Relaxed crystal structures

TaPd8 (I4/mmm), relaxed in r2SCAN:
{"group": "I4/mmm", "cell": {"a": 8.297, "c": 3.935}, "sites": [["Ta", "2a", 0, 0, 0], ["Pd", "8h", 0.3368, 0.3368, 0], ["Pd", "8i", 0.3289, 0, 0]]}

TaPd5Au2 (I4/mmm), relaxed in r2SCAN:
{"group": "I4/mmm", "cell": {"a": 3.996, "c": 15.785}, "sites": [["Ta", "2a", 0, 0, 0], ["Pd", "2b", 0, 0, 0.5], ["Pd", "8g", 0, 0.5, 0.1175], ["Au", "4e", 0, 0, 0.2543]]}

TaPd6Ag (P4/mmm), relaxed in r2SCAN:
{"group": "P4/mmm", "cell": {"a": 3.949, "c": 7.885}, "sites": [["Ta", "1a", 0, 0, 0], ["Pd", "1c", 0.5, 0.5, 0], ["Pd", "1d", 0.5, 0.5, 0.5], ["Pd", "4i", 0, 0.5, 0.2387], ["Ag", "1b", 0, 0, 0.5]]}

TaPd6In (P4/mmm), relaxed in r2SCAN:
{"group": "P4/mmm", "cell": {"a": 3.995, "c": 7.843}, "sites": [["Ta", "1a", 0, 0, 0], ["Pd", "1c", 0.5, 0.5, 0], ["Pd", "1b", 0, 0, 0.5], ["Pd", "4i", 0, 0.5, 0.2374], ["In", "1d", 0.5, 0.5, 0.5]]}
